Relaxed structures from a DFT study of a free-standing 3.07 nm thick (111) film of Al3Sc (Pm-3m); 13 atomic layers, with 3.5 N atoms/nm² adsorbed in an ordered layer on the top face

They can include metastable forms, forms that only their symmetry keeps from distorting, and reference structures, such as a clean host or a free molecule. Many lattices were held, and may come from another functional.

A film (39 Al, 1 N and 13 Sc atoms), relaxed in PBEsol:
53
Lattice="5.7793 0 0 2.8897 5.005 0 0 0 43.3" pbc="T T F"
Al 2.884 0.032 7.386
Al 1.459 2.5 7.383
Al 4.309 2.5 7.385
Sc 5.774 0.009 7.567
Al 1.467 0.858 9.835
Al 4.305 0.858 9.835
Al 2.886 3.316 9.835
Sc 5.776 3.346 9.92
Sc 2.888 1.676 12.245
Al 5.777 1.674 12.239
Al 4.331 4.18 12.239
Al 7.223 4.179 12.24
Al 2.89 0.005 14.599
Sc 5.78 0.007 14.614
Al 4.338 2.511 14.598
Al 7.223 2.511 14.599
Al 1.446 0.84 16.959
Al 4.337 0.84 16.959
Al 2.892 3.343 16.958
Sc 5.781 3.343 16.97
Sc 2.893 1.674 19.321
Al 5.782 1.673 19.321
Al 4.337 4.176 19.321
Al 7.227 4.176 19.321
Sc 0.003 0.004 21.677
Al 2.893 0.004 21.676
Al 1.449 2.507 21.676
Al 4.338 2.507 21.675
Al 1.447 0.837 24.031
Al 4.339 0.838 24.031
Al 2.893 3.341 24.031
Sc 5.783 3.341 24.03
Sc 2.894 1.672 26.383
Al 5.784 1.671 26.391
Al 4.339 4.174 26.391
Al 7.229 4.175 26.39
Sc 0.005 0.004 28.735
Al 2.894 0.003 28.746
Al 1.45 2.506 28.745
Al 4.339 2.506 28.746
Al 1.454 0.839 31.104
Al 4.338 0.839 31.104
Al 2.896 3.338 31.104
Sc 5.786 3.341 31.087
Al 5.787 1.701 33.476
Al 4.367 4.16 33.475
Al 7.207 4.16 33.476
Sc 2.897 1.672 33.554
Sc 0.009 0.004 35.727
Al 4.489 2.59 35.877
Al 7.087 2.59 35.879
Al 5.788 4.841 35.876
N 2.898 1.672 36.027

A film (39 Al, 1 N and 13 Sc atoms), relaxed in PBEsol:
53
Lattice="5.7793 0 0 2.8897 5.005 0 0 0 43.3" pbc="T T F"
Al 2.888 0.031 7.388
Al 1.464 2.498 7.388
Al 4.312 2.498 7.388
Sc 5.778 0.007 7.564
Al 1.471 0.856 9.833
Al 4.307 0.856 9.833
Al 2.889 3.313 9.834
Sc 5.779 3.343 9.917
Sc 2.891 1.675 12.242
Al 5.78 1.673 12.234
Al 4.334 4.178 12.233
Al 7.227 4.178 12.234
Sc 0.005 0.004 14.606
Al 2.895 0.002 14.592
Al 4.342 2.508 14.592
Al 7.227 2.508 14.592
Al 1.456 0.835 16.952
Al 4.346 0.835 16.951
Al 2.901 3.338 16.952
Sc 5.791 3.337 16.962
Sc 2.913 1.663 19.316
Al 5.802 1.664 19.313
Al 4.357 4.165 19.314
Al 7.246 4.165 19.313
Al 1.479 2.49 21.671
Al 4.37 2.49 21.671
Sc 2.925 4.992 21.671
Al 5.814 4.992 21.671
Al 1.493 0.813 24.03
Al 4.383 0.813 24.03
Al 2.938 3.315 24.03
Sc 5.828 3.315 24.024
Sc 2.95 1.64 26.385
Al 5.841 1.64 26.385
Al 4.396 4.141 26.384
Al 7.285 4.141 26.385
Al 1.518 2.466 28.744
Al 4.405 2.469 28.743
Sc 2.96 4.971 28.738
Al 5.848 4.969 28.743
Al 1.517 0.794 31.123
Al 4.403 0.801 31.102
Al 2.966 3.304 31.123
Sc 5.858 3.298 31.066
Sc 2.988 1.619 33.472
Al 5.864 1.647 33.458
Al 4.447 4.113 33.488
Al 7.291 4.119 33.459
Al 1.458 2.503 35.738
Sc 5.751 0.024 35.819
Al 4.386 2.593 36.16
Al 5.733 4.93 36.162
N 4.26 0.885 36.799

A film (39 Al, 1 N and 13 Sc atoms), relaxed in PBEsol:
53
Lattice="5.7793 0 0 2.8897 5.0051 0 0 0 43.3" pbc="T T F"
Al 1.467 2.496 7.349
Al 2.892 0.029 7.355
Al 4.316 2.496 7.354
Sc 5.781 0.005 7.531
Al 1.47 0.857 9.799
Al 4.308 0.856 9.8
Al 2.888 3.312 9.8
Sc 5.778 3.344 9.884
Sc 2.884 1.676 12.21
Al 5.774 1.675 12.203
Al 4.327 4.18 12.202
Al 7.22 4.179 12.203
Al 2.883 0.006 14.564
Sc 5.773 0.009 14.579
Al 4.33 2.513 14.564
Al 7.215 2.513 14.564
Al 1.438 0.844 16.928
Al 4.327 0.844 16.927
Al 2.882 3.346 16.927
Sc 5.772 3.346 16.94
Sc 2.885 1.679 19.297
Al 5.774 1.68 19.296
Al 4.33 4.181 19.296
Al 7.218 4.181 19.296
Al 2.887 0.01 21.658
Sc 5.778 0.01 21.66
Al 4.332 2.514 21.657
Al 7.223 2.512 21.66
Al 1.446 0.843 24.024
Al 4.333 0.845 24.022
Al 2.891 3.346 24.023
Sc 5.781 3.345 24.02
Sc 2.892 1.677 26.378
Al 5.782 1.676 26.385
Al 4.341 4.177 26.386
Al 7.228 4.179 26.385
Sc 0.007 0.004 28.739
Al 2.897 0.004 28.744
Al 1.452 2.507 28.74
Al 4.343 2.507 28.744
Al 1.461 0.833 31.109
Al 4.355 0.83 31.108
Al 2.906 3.334 31.109
Sc 5.797 3.334 31.08
Al 4.374 4.155 33.425
Sc 2.918 1.658 33.451
Al 5.798 1.678 33.506
Al 7.23 4.159 33.507
Al 1.47 2.493 35.764
Sc 3.05 4.917 35.853
Al 4.486 2.345 36.17
Al 5.995 4.96 36.17
N 4.536 4.059 36.816

A film (39 Al, 1 N and 13 Sc atoms), relaxed in PBEsol:
53
Lattice="5.7793 0 0 2.8897 5.005 0 0 0 43.3" pbc="T T F"
Al 2.885 0.03 7.362
Al 1.461 2.496 7.365
Al 4.31 2.497 7.366
Sc 5.775 0.006 7.54
Al 1.468 0.856 9.809
Al 4.305 0.856 9.809
Al 2.887 3.312 9.809
Sc 5.777 3.344 9.894
Sc 2.888 1.677 12.219
Al 5.777 1.676 12.211
Al 4.331 4.181 12.211
Al 7.224 4.182 12.21
Al 2.887 0.006 14.57
Sc 5.777 0.01 14.584
Al 4.334 2.513 14.57
Al 7.219 2.514 14.57
Al 1.443 0.844 16.931
Al 4.331 0.844 16.932
Al 2.887 3.346 16.932
Sc 5.776 3.346 16.944
Sc 2.885 1.677 19.301
Al 5.775 1.678 19.298
Al 4.331 4.179 19.298
Al 7.219 4.179 19.298
Al 2.885 0.007 21.66
Sc 5.774 0.007 21.661
Al 4.33 2.509 21.661
Al 7.219 2.51 21.66
Al 1.439 0.84 24.024
Al 4.33 0.839 24.025
Al 2.884 3.341 24.025
Sc 5.773 3.342 24.019
Sc 2.878 1.671 26.384
Al 5.767 1.672 26.385
Al 4.322 4.172 26.385
Al 7.211 4.173 26.384
Al 4.31 2.498 28.747
Al 7.202 2.501 28.748
Al 5.759 5.001 28.749
Sc 8.648 5.002 28.742
Al 1.419 0.828 31.111
Al 4.305 0.821 31.13
Al 2.856 3.332 31.131
Sc 5.743 3.325 31.075
Sc 2.832 1.643 33.479
Al 5.735 1.669 33.472
Al 4.306 4.145 33.471
Al 7.149 4.136 33.496
Al 4.356 2.521 35.747
Sc 0.06 0.04 35.833
Al 7.208 2.605 36.169
Al 5.855 4.943 36.17
N 1.551 0.899 36.815

A film (39 Al, 1 N and 13 Sc atoms), relaxed in PBEsol:
53
Lattice="5.7793 0 0 2.8897 5.0051 0 0 0 43.3" pbc="T T F"
Al 2.966 0.027 7.385
Al 1.544 2.498 7.388
Al 4.388 2.498 7.388
Sc 0.076 0.008 7.564
Al 1.548 0.856 9.834
Al 4.384 0.856 9.834
Al 2.966 3.312 9.832
Sc 5.856 3.342 9.915
Sc 2.966 1.674 12.242
Al 5.856 1.673 12.232
Al 4.409 4.177 12.232
Al 7.302 4.177 12.232
Sc 0.076 0.006 14.605
Al 2.966 0.003 14.59
Al 1.518 2.51 14.591
Al 4.414 2.51 14.591
Al 1.522 0.841 16.949
Al 4.41 0.841 16.949
Al 2.966 3.343 16.948
Sc 5.856 3.343 16.961
Sc 2.966 1.675 19.312
Al 5.856 1.676 19.31
Al 4.411 4.177 19.311
Al 7.3 4.177 19.311
Sc 0.076 0.007 21.668
Al 2.966 0.008 21.666
Al 1.52 2.509 21.665
Al 4.412 2.509 21.665
Al 1.521 0.841 24.024
Al 4.411 0.841 24.024
Al 2.966 3.341 24.023
Sc 5.856 3.344 24.022
Sc 2.966 1.673 26.376
Al 5.856 1.677 26.382
Al 4.41 4.176 26.382
Al 7.301 4.176 26.382
Sc 0.076 0.006 28.734
Al 2.966 0.007 28.737
Al 1.519 2.509 28.74
Al 4.413 2.509 28.74
Al 1.521 0.845 31.106
Al 4.411 0.845 31.106
Sc 5.856 3.349 31.079
Al 2.966 3.352 31.104
Sc 2.966 1.688 33.449
Al 5.856 1.703 33.427
Al 4.423 4.172 33.505
Al 7.288 4.172 33.505
Al 2.966 0.01 35.766
Sc 5.856 0.163 35.851
Al 1.586 2.692 36.171
Al 4.346 2.692 36.171
N 5.856 1.879 36.817

A film (39 Al, 1 N and 13 Sc atoms), relaxed in r2SCAN:
53
Lattice="5.7793 0 0 2.8897 5.0051 0 0 0 43.3" pbc="T T F"
Al 2.966 0.033 7.357
Al 1.547 2.494 7.36
Al 4.385 2.494 7.36
Sc 0.076 0.006 7.52
Al 1.547 0.856 9.803
Al 4.385 0.856 9.803
Al 2.966 3.313 9.804
Sc 5.856 3.343 9.876
Sc 2.966 1.676 12.21
Al 5.856 1.674 12.209
Al 4.409 4.179 12.208
Al 7.303 4.179 12.208
Sc 0.076 0.007 14.584
Al 2.966 0.004 14.572
Al 1.518 2.512 14.571
Al 4.414 2.512 14.571
Al 1.522 0.842 16.936
Al 4.41 0.842 16.936
Al 2.966 3.343 16.937
Sc 5.856 3.344 16.943
Sc 2.966 1.675 19.301
Al 5.856 1.675 19.303
Al 4.412 4.177 19.304
Al 7.299 4.177 19.304
Sc 0.076 0.007 21.667
Al 2.966 0.007 21.664
Al 1.521 2.509 21.663
Al 4.411 2.509 21.663
Al 1.521 0.841 24.027
Al 4.412 0.841 24.027
Al 2.966 3.341 24.025
Sc 5.856 3.344 24.025
Sc 2.966 1.674 26.386
Al 5.856 1.678 26.392
Al 4.41 4.177 26.39
Al 7.302 4.177 26.39
Al 2.966 0.005 28.747
Sc 0.076 0.005 28.753
Al 1.518 2.508 28.752
Al 4.414 2.508 28.752
Al 1.522 0.844 31.122
Al 4.41 0.844 31.122
Sc 5.856 3.349 31.103
Al 2.966 3.352 31.124
Al 5.856 1.684 33.434
Sc 2.966 1.686 33.482
Al 4.428 4.167 33.54
Al 7.283 4.167 33.54
Al 2.966 0 35.795
Sc 5.856 0.169 35.897
Al 1.588 2.697 36.237
Al 4.344 2.697 36.237
N 5.856 1.895 36.861
